Relaxed structures from a DFT study of B on Si's site at the triple Shockley stacking fault (5,3) on (0001) in SiC (P63mc); 4H polytype

They can include metastable forms, forms that only their symmetry keeps from distorting, and reference structures, such as a clean host or a free molecule. Many lattices were held, and may come from another functional. Learned potentials proposed many of the starting structures, and made any amorphous part.

A periodic cell with the fault and a point defect at one site (1 B, 144 C and 143 Si atoms, charge -1), relaxed in r2SCAN:
288
Lattice="9.2277 -5.3276 0 0 10.6552 0 -1.538 -0.8879 30.1988" pbc="T T T"
Si 4.615 -2.664 0.008
Si 7.691 -2.664 0.009
Si 0.001 0 0.009
Si 3.077 0 0.009
Si 6.153 0 0.009
Si 1.539 2.664 0.009
Si 4.615 2.664 0.009
Si 7.691 2.664 0.009
Si 0.001 5.328 0.009
Si 3.077 5.328 0.009
Si 6.153 5.328 0.009
Si 1.539 7.992 0.009
C 4.616 -2.663 1.902
C 7.691 -2.663 1.902
C 0.002 0.001 1.902
C 3.078 0.001 1.902
C 6.153 0.001 1.902
C 1.54 2.664 1.902
C 4.615 2.664 1.902
C 7.691 2.664 1.902
C 0.002 5.328 1.902
C 3.078 5.328 1.902
C 6.154 5.328 1.902
C 1.54 7.992 1.902
Si 6.154 -3.551 2.53
Si 1.54 -0.887 2.53
Si 4.615 -0.887 2.53
Si 7.691 -0.887 2.53
Si 0.002 1.777 2.53
Si 3.078 1.776 2.53
Si 6.154 1.777 2.53
Si 1.54 4.44 2.53
Si 4.616 4.44 2.53
Si 7.691 4.44 2.53
Si 0.002 7.104 2.53
Si 3.078 7.104 2.53
C 6.153 -3.551 4.415
C 1.54 -0.887 4.415
C 4.615 -0.887 4.415
C 7.691 -0.887 4.415
C 0.002 1.777 4.415
C 3.078 1.776 4.415
C 6.153 1.777 4.415
C 1.54 4.44 4.415
C 4.616 4.44 4.415
C 7.692 4.44 4.415
C 0.002 7.104 4.415
C 3.078 7.104 4.415
Si 7.691 -4.439 5.052
Si 3.077 -1.776 5.053
Si 6.153 -1.775 5.052
Si 1.54 0.888 5.053
Si 4.615 0.888 5.052
Si 7.691 0.888 5.052
Si 0.001 3.552 5.053
Si 3.078 3.552 5.052
Si 6.154 3.552 5.053
Si 1.54 6.216 5.052
Si 4.615 6.216 5.052
Si 0.002 8.88 5.052
C 7.69 -4.44 6.941
C 3.076 -1.777 6.942
C 6.152 -1.776 6.941
C 1.538 0.888 6.942
C 4.614 0.888 6.941
C 7.69 0.888 6.941
C 0 3.552 6.942
C 3.076 3.551 6.941
C 6.153 3.552 6.943
C 1.538 6.215 6.941
C 4.614 6.215 6.941
C 0.001 8.879 6.941
Si 6.152 -3.552 7.573
Si 1.539 -0.888 7.575
Si 4.614 -0.888 7.575
Si 7.689 -0.887 7.575
Si 0.001 1.776 7.575
Si 3.076 1.776 7.575
Si 6.152 1.776 7.575
Si 1.538 4.439 7.575
Si 4.614 4.439 7.575
Si 7.692 4.44 7.575
Si 0 7.103 7.573
Si 3.076 7.102 7.575
C 6.152 -3.553 9.454
C 1.538 -0.889 9.456
C 4.612 -0.889 9.456
C 7.686 -0.887 9.458
C 0 1.776 9.456
C 3.075 1.775 9.455
C 6.151 1.776 9.456
C 1.537 4.438 9.456
C 4.614 4.438 9.456
C 7.693 4.441 9.458
C 0 7.103 9.454
C 3.076 7.099 9.458
Si 4.613 -2.665 10.09
Si 7.689 -2.664 10.09
Si 0.005 0.002 10.098
Si 3.075 0.001 10.094
Si 6.146 0.002 10.098
Si 1.539 2.662 10.094
Si 4.612 2.662 10.094
Si 7.69 2.664 10.089
Si -0.001 5.327 10.09
Si 3.075 5.321 10.098
Si 6.153 5.327 10.09
Si 1.538 7.99 10.09
C 4.613 -2.667 11.969
C 7.688 -2.662 11.969
C 0.011 0.006 11.981
C 3.076 0 11.969
C 6.14 0.006 11.981
C 1.538 2.663 11.969
C 4.613 2.663 11.969
C 7.691 2.665 11.969
C -0.003 5.328 11.969
C 3.076 5.314 11.981
C 6.154 5.327 11.969
C 1.539 7.988 11.969
Si 7.695 -4.439 12.602
Si 3.076 -1.773 12.601
Si 6.148 -1.772 12.602
Si 1.559 0.899 12.64
Si 4.592 0.899 12.64
Si 7.684 0.888 12.602
Si 0.003 3.55 12.601
Si 3.076 3.527 12.64
Si 6.149 3.549 12.601
Si 1.54 6.21 12.602
Si 4.612 6.209 12.602
Si 0.003 8.883 12.602
C 7.704 -4.436 14.482
C 3.076 -1.778 14.481
C 6.14 -1.766 14.483
C 1.633 0.943 14.519
C 4.518 0.943 14.519
C 7.675 0.892 14.483
C 3.076 3.442 14.519
C -0.001 3.552 14.481
C 6.153 3.552 14.481
C 1.541 6.2 14.483
C 4.611 6.2 14.483
C 0.012 8.889 14.483
Si 6.152 -3.552 15.102
Si 7.688 -0.888 15.101
Si 1.559 -0.846 15.1
Si 4.593 -0.846 15.1
Si 0.047 1.772 15.1
B 3.076 1.775 15.102
Si 6.105 1.772 15.1
Si 1.565 4.4 15.1
Si 4.587 4.4 15.1
Si 7.691 4.44 15.101
Si 0 7.103 15.102
Si 3.076 7.102 15.101
C 3.076 1.776 16.875
C 6.152 -3.552 16.99
C 1.539 -0.888 16.989
C 4.613 -0.888 16.989
C 7.69 -0.888 16.989
C 0.001 1.776 16.989
C 6.151 1.776 16.989
C 1.538 4.438 16.989
C 4.614 4.438 16.989
C 7.69 4.44 16.989
C 0 7.103 16.99
C 3.076 7.103 16.989
Si 4.613 -2.659 17.61
Si 7.694 -2.665 17.61
Si 0.003 0.002 17.609
Si 3.076 0.032 17.577
Si 6.148 0.002 17.609
Si 1.566 2.647 17.577
Si 4.586 2.647 17.577
Si 7.685 2.663 17.61
Si 0.003 5.324 17.61
Si 3.076 5.323 17.609
Si 6.149 5.324 17.61
Si 1.539 7.995 17.61
C 4.613 -2.664 19.509
C 7.69 -2.664 19.509
C -0.001 -0.001 19.508
C 3.075 0.007 19.495
C 6.152 -0.001 19.508
C 1.543 2.66 19.495
C 4.607 2.66 19.495
C 7.689 2.663 19.509
C 0 5.327 19.509
C 3.076 5.328 19.508
C 6.151 5.327 19.509
C 1.538 7.992 19.509
Si 6.151 -3.552 20.126
Si 1.541 -0.884 20.12
Si 4.61 -0.884 20.12
Si 7.689 -0.888 20.126
Si 0.005 1.777 20.12
Si 3.075 1.775 20.121
Si 6.146 1.776 20.12
Si 1.539 4.434 20.12
Si 4.612 4.434 20.12
Si 7.689 4.439 20.126
Si -0.001 7.103 20.126
Si 3.075 7.103 20.127
C 6.151 -3.553 22.021
C 1.538 -0.888 22.017
C 4.612 -0.888 22.017
C 7.689 -0.888 22.021
C 0.001 1.776 22.017
C 3.075 1.775 22.019
C 6.149 1.776 22.017
C 1.537 4.438 22.017
C 4.613 4.437 22.017
C 7.689 4.439 22.021
C -0.001 7.103 22.021
C 3.075 7.103 22.021
Si 7.69 -4.44 22.641
Si 3.075 -1.776 22.641
Si 6.15 -1.776 22.641
Si 1.538 0.888 22.64
Si 4.612 0.888 22.64
Si 7.688 0.888 22.641
Si 3.075 3.55 22.64
Si 0 3.551 22.641
Si 6.15 3.551 22.641
Si 1.537 6.214 22.641
Si 4.613 6.213 22.641
Si 0 8.879 22.641
C 7.69 -4.44 24.535
C 3.076 -1.776 24.534
C 6.151 -1.776 24.535
C 1.538 0.888 24.534
C 4.614 0.888 24.534
C 7.689 0.888 24.535
C 0 3.551 24.535
C 3.076 3.551 24.535
C 6.151 3.551 24.535
C 1.538 6.215 24.535
C 4.614 6.215 24.535
C 0 8.879 24.535
Si 4.613 -2.664 25.163
Si 7.69 -2.664 25.163
Si 0 0 25.163
Si 3.076 0 25.163
Si 6.151 0 25.163
Si 1.538 2.664 25.163
Si 4.614 2.664 25.163
Si 7.69 2.664 25.163
Si 0 5.327 25.163
Si 3.076 5.327 25.163
Si 6.152 5.327 25.163
Si 1.538 7.991 25.163
C 4.614 -2.664 27.061
C 7.69 -2.664 27.061
C 0.001 0 27.061
C 3.076 0 27.061
C 6.152 0 27.061
C 1.538 2.664 27.061
C 4.614 2.664 27.061
C 7.69 2.664 27.061
C 0 5.328 27.061
C 3.076 5.328 27.061
C 6.152 5.328 27.061
C 1.538 7.991 27.061
Si 7.69 -4.44 27.685
Si 3.076 -1.776 27.685
Si 6.152 -1.776 27.685
Si 1.539 0.888 27.685
Si 4.614 0.888 27.685
Si 7.69 0.888 27.685
Si 0.001 3.552 27.685
Si 3.076 3.552 27.685
Si 6.152 3.552 27.685
Si 1.538 6.216 27.685
Si 4.614 6.216 27.685
Si 0.001 8.88 27.685
C 7.691 -4.44 29.574
C 3.077 -1.776 29.574
C 6.153 -1.776 29.574
C 1.539 0.888 29.574
C 4.615 0.888 29.574
C 7.691 0.888 29.574
C 0.001 3.552 29.574
C 3.077 3.552 29.574
C 6.153 3.552 29.574
C 1.539 6.216 29.574
C 4.615 6.216 29.574
C 0.001 8.88 29.574

A periodic cell with the fault and a point defect at one site (1 B, 144 C and 143 Si atoms, charge -1), relaxed in r2SCAN:
288
Lattice="9.2277 -5.3276 0 0 10.6552 0 -1.538 -0.8879 30.1988" pbc="T T T"
Si 4.615 -2.665 0.005
Si 7.69 -2.665 0.005
Si 0.001 -0.001 0.004
Si 3.076 -0.001 0.005
Si 6.152 -0.001 0.005
Si 1.539 2.663 0.005
Si 4.614 2.663 0.005
Si 7.69 2.663 0.005
Si 0.001 5.327 0.005
Si 3.077 5.327 0.005
Si 6.152 5.327 0.005
Si 1.539 7.991 0.005
C 4.615 -2.664 1.9
C 7.691 -2.664 1.9
C 0.001 0 1.9
C 3.077 0 1.9
C 6.153 0 1.9
C 1.539 2.663 1.9
C 4.615 2.663 1.9
C 7.691 2.663 1.9
C 0.001 5.327 1.9
C 3.077 5.327 1.9
C 6.153 5.327 1.9
C 1.539 7.991 1.9
Si 6.153 -3.552 2.526
Si 1.539 -0.889 2.526
Si 4.615 -0.888 2.526
Si 7.691 -0.889 2.526
Si 0.001 1.775 2.526
Si 3.077 1.775 2.526
Si 6.153 1.775 2.526
Si 1.539 4.439 2.526
Si 4.615 4.439 2.526
Si 7.691 4.439 2.526
Si 0.001 7.103 2.526
Si 3.077 7.103 2.526
C 6.153 -3.552 4.413
C 1.539 -0.889 4.413
C 4.615 -0.888 4.413
C 7.691 -0.888 4.413
C 0.002 1.775 4.413
C 3.078 1.775 4.413
C 6.153 1.775 4.413
C 1.54 4.439 4.413
C 4.616 4.439 4.413
C 7.692 4.439 4.413
C 0.002 7.103 4.413
C 3.078 7.103 4.413
Si 7.691 -4.44 5.049
Si 3.077 -1.777 5.048
Si 6.153 -1.777 5.049
Si 1.54 0.887 5.048
Si 4.615 0.887 5.049
Si 7.691 0.887 5.049
Si 0.001 3.551 5.048
Si 3.078 3.551 5.049
Si 6.154 3.551 5.048
Si 1.539 6.215 5.049
Si 4.615 6.215 5.049
Si 0.002 8.878 5.049
C 7.69 -4.44 6.94
C 3.076 -1.776 6.939
C 6.152 -1.776 6.94
C 1.539 0.888 6.94
C 4.615 0.888 6.94
C 7.691 0.887 6.94
C 0.001 3.551 6.939
C 3.077 3.551 6.94
C 6.153 3.551 6.939
C 1.539 6.215 6.94
C 4.615 6.215 6.94
C 0.001 8.878 6.94
Si 6.152 -3.552 7.571
Si 1.539 -0.888 7.57
Si 4.614 -0.888 7.57
Si 7.691 -0.889 7.57
Si 0.001 1.775 7.571
Si 3.077 1.775 7.571
Si 6.153 1.776 7.57
Si 1.539 4.439 7.57
Si 4.615 4.439 7.57
Si 7.691 4.439 7.57
Si 0.001 7.103 7.571
Si 3.077 7.103 7.57
C 6.151 -3.551 9.455
C 1.538 -0.888 9.454
C 4.614 -0.888 9.453
C 7.69 -0.888 9.453
C 0 1.776 9.454
C 3.077 1.776 9.455
C 6.153 1.776 9.453
C 1.538 4.439 9.453
C 4.615 4.44 9.453
C 7.69 4.44 9.454
C 0 7.103 9.455
C 3.076 7.104 9.453
Si 4.613 -2.663 10.089
Si 7.69 -2.664 10.089
Si 0 0 10.089
Si 3.076 0 10.089
Si 6.152 0 10.086
Si 1.539 2.664 10.089
Si 4.616 2.665 10.089
Si 7.69 2.664 10.089
Si 0.001 5.326 10.089
Si 3.076 5.328 10.086
Si 6.153 5.328 10.089
Si 1.538 7.992 10.089
C 4.611 -2.662 11.972
C 7.69 -2.664 11.97
C 0.001 0 11.969
C 3.077 0.001 11.97
C 6.153 0 11.967
C 1.54 2.663 11.97
C 4.618 2.666 11.972
C 7.692 2.664 11.97
C 0.001 5.324 11.972
C 3.077 5.328 11.967
C 6.153 5.329 11.97
C 1.538 7.992 11.97
Si 7.692 -4.44 12.608
Si 3.071 -1.772 12.611
Si 6.151 -1.776 12.603
Si 1.538 0.888 12.608
Si 4.616 0.889 12.603
Si 7.691 0.887 12.603
Si 0.001 3.545 12.611
Si 3.078 3.552 12.603
Si 6.158 3.555 12.611
Si 1.538 6.215 12.603
Si 4.614 6.217 12.603
Si 0.001 8.881 12.608
C 7.691 -4.44 14.483
C 3.065 -1.769 14.495
C 6.15 -1.775 14.483
C 1.538 0.888 14.483
C 4.617 0.89 14.483
C 7.691 0.885 14.483
C 0.001 3.539 14.495
C 3.08 3.553 14.483
C 6.165 3.558 14.494
C 1.538 6.213 14.483
C 4.613 6.218 14.483
C 0.001 8.88 14.483
Si 6.155 -3.553 15.114
Si 4.609 -0.887 15.116
Si 7.693 -0.894 15.116
Si 3.074 1.775 15.113
Si 6.157 1.781 15.116
Si 1.537 4.434 15.116
Si 4.621 4.441 15.116
Si 0.001 7.106 15.113
Si 3.073 7.108 15.116
Si 1.518 -0.876 15.154
Si 0.001 1.752 15.154
Si 7.712 4.452 15.154
C 6.15 -3.55 16.992
C 4.6 -0.883 16.996
C 7.693 -0.904 16.996
C 1.443 -0.833 17.032
C 0.001 1.665 17.032
C 3.08 1.777 16.992
C 6.165 1.786 16.996
C 1.536 4.423 16.996
C 4.63 4.445 16.996
C 7.786 4.494 17.032
C 0.001 7.1 16.992
C 3.064 7.114 16.996
Si 4.612 -2.663 17.618
Si 7.715 -2.705 17.617
B 0.001 0 17.616
Si 3.03 -0.001 17.617
Si 6.153 0 17.619
Si 1.515 2.623 17.617
Si 4.617 2.665 17.618
Si 7.714 2.704 17.617
Si 0.001 5.324 17.618
Si 3.077 5.327 17.62
Si 6.2 5.327 17.617
Si 1.515 8.032 17.617
C 0 -0.001 19.398
C 4.613 -2.664 19.512
C 7.689 -2.667 19.511
C 3.075 0.001 19.511
C 6.152 -0.001 19.512
C 1.539 2.661 19.511
C 4.615 2.663 19.513
C 7.693 2.662 19.511
C 0 5.325 19.512
C 3.076 5.326 19.513
C 6.153 5.329 19.512
C 1.536 7.99 19.511
Si 6.154 -3.554 20.126
Si 1.51 -0.873 20.091
Si 4.609 -0.886 20.125
Si 7.69 -0.895 20.125
Si 0 1.742 20.091
Si 3.074 1.774 20.127
Si 6.157 1.778 20.126
Si 1.538 4.433 20.126
Si 4.619 4.441 20.126
Si 7.718 4.455 20.091
Si 0 7.105 20.127
Si 3.071 7.105 20.125
C 6.15 -3.553 22.021
C 1.531 -0.886 22.004
C 4.612 -0.889 22.019
C 7.688 -0.891 22.019
C -0.001 1.767 22.004
C 3.076 1.774 22.021
C 6.152 1.774 22.02
C 1.537 4.436 22.02
C 4.614 4.439 22.02
C 7.695 4.441 22.004
C -0.001 7.101 22.021
C 3.074 7.102 22.019
Si 7.692 -4.443 22.632
Si 3.068 -1.774 22.631
Si 6.15 -1.778 22.64
Si 1.534 0.884 22.633
Si 4.613 0.887 22.64
Si 7.69 0.885 22.64
Si -0.001 3.542 22.631
Si 3.076 3.55 22.64
Si 6.158 3.554 22.631
Si 1.536 6.213 22.64
Si 4.613 6.215 22.64
Si -0.001 8.881 22.633
C 7.689 -4.442 24.531
C 3.073 -1.776 24.53
C 6.15 -1.777 24.534
C 1.537 0.886 24.531
C 4.613 0.887 24.534
C 7.689 0.885 24.534
C -0.001 3.547 24.53
C 3.076 3.55 24.534
C 6.153 3.551 24.53
C 1.537 6.213 24.534
C 4.612 6.214 24.534
C -0.001 8.878 24.531
Si 4.611 -2.664 25.159
Si 7.689 -2.667 25.158
Si -0.001 -0.002 25.158
Si 3.074 -0.001 25.159
Si 6.151 -0.002 25.161
Si 1.537 2.661 25.159
Si 4.615 2.663 25.159
Si 7.69 2.663 25.159
Si -0.001 5.324 25.159
Si 3.075 5.326 25.161
Si 6.152 5.326 25.159
Si 1.536 7.99 25.159
C 4.613 -2.665 27.059
C 7.689 -2.665 27.059
C -0.001 -0.002 27.059
C 3.075 -0.002 27.059
C 6.151 -0.002 27.06
C 1.537 2.662 27.059
C 4.614 2.663 27.059
C 7.689 2.662 27.059
C -0.001 5.325 27.059
C 3.075 5.326 27.06
C 6.151 5.326 27.059
C 1.537 7.99 27.059
Si 7.689 -4.441 27.68
Si 3.075 -1.777 27.681
Si 6.151 -1.778 27.68
Si 1.537 0.886 27.68
Si 4.613 0.886 27.681
Si 7.689 0.886 27.681
Si -0.001 3.55 27.681
Si 3.075 3.55 27.681
Si 6.152 3.55 27.681
Si 1.537 6.214 27.68
Si 4.613 6.214 27.68
Si 0 8.878 27.68
C 7.69 -4.44 29.572
C 3.076 -1.777 29.572
C 6.152 -1.777 29.572
C 1.539 0.887 29.572
C 4.614 0.887 29.572
C 7.69 0.887 29.572
C 0 3.551 29.572
C 3.077 3.551 29.572
C 6.152 3.551 29.572
C 1.539 6.215 29.572
C 4.615 6.215 29.572
C 0.001 8.879 29.572

A periodic cell with the fault and a point defect at one site (1 B, 144 C and 143 Si atoms, charge -1), relaxed in r2SCAN:
288
Lattice="9.2277 -5.3276 0 0 10.6552 0 -1.538 -0.8879 30.1988" pbc="T T T"
Si 4.615 -2.664 0.013
Si 7.69 -2.664 0.012
Si 0.001 0 0.012
Si 3.077 0 0.012
Si 6.153 0 0.013
Si 1.539 2.664 0.012
Si 4.615 2.664 0.012
Si 7.69 2.664 0.012
Si 0.001 5.328 0.013
Si 3.077 5.328 0.012
Si 6.153 5.328 0.013
Si 1.539 7.991 0.012
C 4.615 -2.663 1.904
C 7.691 -2.663 1.903
C 0.002 0.001 1.903
C 3.077 0 1.903
C 6.153 0.001 1.904
C 1.54 2.664 1.903
C 4.616 2.664 1.903
C 7.692 2.664 1.904
C 0.002 5.328 1.904
C 3.078 5.328 1.904
C 6.154 5.328 1.904
C 1.54 7.992 1.903
Si 6.154 -3.551 2.534
Si 1.54 -0.888 2.534
Si 4.615 -0.887 2.534
Si 7.691 -0.887 2.534
Si 0.002 1.776 2.534
Si 3.078 1.776 2.534
Si 6.153 1.777 2.534
Si 1.54 4.44 2.534
Si 4.616 4.44 2.534
Si 7.692 4.44 2.534
Si 0.002 7.104 2.534
Si 3.077 7.104 2.534
C 6.154 -3.55 4.417
C 1.54 -0.887 4.416
C 4.615 -0.887 4.416
C 7.691 -0.887 4.417
C 0.002 1.777 4.416
C 3.078 1.777 4.416
C 6.153 1.777 4.417
C 1.54 4.44 4.416
C 4.616 4.44 4.417
C 7.693 4.441 4.416
C 0.003 7.104 4.417
C 3.077 7.104 4.417
Si 7.692 -4.439 5.056
Si 3.077 -1.775 5.056
Si 6.152 -1.774 5.057
Si 1.54 0.888 5.056
Si 4.615 0.889 5.057
Si 7.691 0.889 5.055
Si 0.002 3.552 5.056
Si 3.078 3.552 5.056
Si 6.155 3.553 5.057
Si 1.54 6.214 5.057
Si 4.616 6.216 5.055
Si 0.002 8.88 5.056
C 7.691 -4.439 6.943
C 3.075 -1.776 6.943
C 6.148 -1.774 6.945
C 1.538 0.888 6.942
C 4.614 0.889 6.943
C 7.69 0.888 6.941
C 0 3.55 6.943
C 3.077 3.55 6.943
C 6.156 3.554 6.945
C 1.538 6.211 6.945
C 4.614 6.215 6.941
C 0.002 8.879 6.943
Si 6.152 -3.551 7.575
Si 1.538 -0.886 7.581
Si 4.608 -0.885 7.584
Si 7.689 -0.888 7.575
Si 0.002 1.775 7.58
Si 3.075 1.775 7.581
Si 6.153 1.777 7.575
Si 1.538 4.433 7.584
Si 4.615 4.439 7.575
Si 7.696 4.443 7.583
Si 0.001 7.102 7.575
Si 3.075 7.103 7.575
C 6.149 -3.55 9.455
C 1.538 -0.887 9.455
C 4.602 -0.882 9.466
C 7.687 -0.888 9.455
C 0 1.775 9.455
C 3.075 1.775 9.455
C 6.153 1.777 9.455
C 1.537 4.426 9.466
C 4.616 4.44 9.455
C 7.701 4.446 9.466
C 0 7.101 9.455
C 3.074 7.1 9.455
Si 4.61 -2.66 10.088
Si 7.693 -2.666 10.087
Si 0.021 0.012 10.126
Si 3.054 0.012 10.127
Si 6.146 0 10.088
Si 1.538 2.639 10.126
Si 4.611 2.662 10.087
Si 7.693 2.668 10.088
Si 0.001 5.322 10.088
Si 3.073 5.322 10.088
Si 6.157 5.328 10.087
Si 1.538 7.995 10.086
C 4.602 -2.654 11.968
C 7.688 -2.664 11.967
C 6.137 0.004 11.968
C 0.095 0.054 12.004
C 2.98 0.055 12.005
C 1.538 2.554 12.004
C 4.615 2.664 11.967
C 7.701 2.673 11.968
C 0.002 5.312 11.968
C 3.073 5.312 11.968
C 6.166 5.332 11.968
C 1.538 7.989 11.967
Si 7.737 -4.444 12.585
Si 6.15 -1.776 12.587
Si 3.055 -1.733 12.586
B 1.538 0.888 12.589
Si 4.566 0.884 12.586
Si 7.689 0.888 12.588
Si 0.027 3.512 12.586
Si 3.049 3.512 12.586
Si 6.153 3.552 12.587
Si 1.537 6.214 12.587
Si 4.614 6.215 12.588
Si 0.02 8.922 12.585
C 1.538 0.888 14.36
C 7.691 -4.44 14.475
C 3.075 -1.776 14.476
C 6.151 -1.776 14.477
C 4.612 0.888 14.476
C 7.69 0.887 14.477
C 0 3.55 14.475
C 3.076 3.55 14.476
C 6.152 3.551 14.476
C 1.538 6.215 14.476
C 4.614 6.215 14.477
C 0.001 8.88 14.475
Si 6.157 -3.554 15.092
Si 1.538 -0.855 15.058
Si 4.61 -0.886 15.092
Si 7.693 -0.892 15.092
Si 0.028 1.759 15.058
Si 3.047 1.759 15.058
Si 6.147 1.774 15.092
Si 1.537 4.435 15.092
Si 4.61 4.436 15.092
Si 7.693 4.441 15.092
Si 0 7.108 15.092
Si 3.075 7.108 15.092
C 6.152 -3.553 16.986
C 1.538 -0.881 16.971
C 4.614 -0.888 16.987
C 7.69 -0.888 16.986
C 0.006 1.772 16.97
C 3.069 1.772 16.971
C 6.151 1.775 16.986
C 1.538 4.439 16.987
C 4.613 4.439 16.986
C 7.69 4.439 16.986
C -0.001 7.104 16.986
C 3.076 7.104 16.986
Si 4.614 -2.664 17.61
Si 7.696 -2.668 17.601
Si 0.003 0.002 17.603
Si 3.072 0.002 17.604
Si 6.151 -0.001 17.61
Si 1.537 2.659 17.604
Si 4.607 2.66 17.602
Si 7.688 2.664 17.609
Si 0 5.328 17.61
Si 3.075 5.328 17.61
Si 6.152 5.326 17.61
Si 1.538 7.999 17.602
C 4.613 -2.665 19.509
C 7.691 -2.666 19.504
C -0.001 -0.001 19.506
C 3.075 -0.001 19.506
C 6.151 -0.001 19.509
C 1.537 2.663 19.507
C 4.611 2.662 19.505
C 7.688 2.663 19.509
C -0.001 5.327 19.509
C 3.074 5.328 19.509
C 6.151 5.326 19.509
C 1.537 7.993 19.505
Si 6.152 -3.553 20.127
Si 1.537 -0.888 20.126
Si 4.612 -0.888 20.127
Si 7.689 -0.89 20.127
Si 0 1.774 20.126
Si 3.074 1.775 20.126
Si 6.149 1.775 20.127
Si 1.537 4.438 20.127
Si 4.612 4.438 20.127
Si 7.69 4.439 20.127
Si -0.001 7.104 20.127
Si 3.074 7.104 20.127
C 6.151 -3.553 22.02
C 1.537 -0.889 22.021
C 4.612 -0.889 22.021
C 7.688 -0.889 22.02
C -0.001 1.775 22.02
C 3.074 1.775 22.02
C 6.15 1.775 22.02
C 1.537 4.439 22.021
C 4.612 4.438 22.02
C 7.688 4.439 22.021
C -0.001 7.103 22.02
C 3.074 7.103 22.02
Si 7.689 -4.441 22.645
Si 3.074 -1.777 22.645
Si 6.15 -1.777 22.644
Si 1.537 0.887 22.645
Si 4.612 0.887 22.645
Si 7.688 0.887 22.644
Si -0.001 3.551 22.645
Si 3.074 3.551 22.645
Si 6.15 3.551 22.644
Si 1.537 6.215 22.645
Si 4.613 6.215 22.644
Si -0.001 8.879 22.645
C 7.689 -4.441 24.536
C 3.075 -1.777 24.536
C 6.151 -1.777 24.536
C 1.537 0.887 24.536
C 4.613 0.887 24.536
C 7.689 0.887 24.536
C -0.001 3.551 24.536
C 3.075 3.551 24.536
C 6.151 3.551 24.536
C 1.537 6.215 24.536
C 4.613 6.215 24.536
C -0.001 8.879 24.536
Si 4.613 -2.665 25.167
Si 7.689 -2.665 25.167
Si -0.001 -0.001 25.167
Si 3.075 -0.001 25.167
Si 6.151 -0.001 25.167
Si 1.537 2.663 25.167
Si 4.613 2.663 25.167
Si 7.689 2.663 25.167
Si -0.001 5.327 25.167
Si 3.075 5.327 25.167
Si 6.151 5.327 25.167
Si 1.537 7.991 25.167
C 4.614 -2.664 27.062
C 7.69 -2.664 27.062
C 0 0 27.063
C 3.076 0 27.063
C 6.152 0 27.062
C 1.538 2.664 27.063
C 4.613 2.663 27.062
C 7.689 2.663 27.062
C 0 5.327 27.062
C 3.076 5.327 27.062
C 6.151 5.327 27.062
C 1.538 7.991 27.063
Si 7.69 -4.44 27.689
Si 3.076 -1.776 27.689
Si 6.152 -1.776 27.689
Si 1.538 0.888 27.689
Si 4.614 0.888 27.689
Si 7.69 0.888 27.689
Si 0 3.552 27.689
Si 3.076 3.552 27.689
Si 6.152 3.551 27.689
Si 1.538 6.215 27.689
Si 4.614 6.215 27.689
Si 0 8.879 27.689
C 7.69 -4.44 29.576
C 3.077 -1.776 29.576
C 6.152 -1.776 29.576
C 1.539 0.888 29.576
C 4.615 0.888 29.576
C 7.69 0.888 29.576
C 0.001 3.552 29.576
C 3.077 3.552 29.576
C 6.152 3.552 29.576
C 1.539 6.215 29.576
C 4.614 6.215 29.576
C 0.001 8.879 29.575
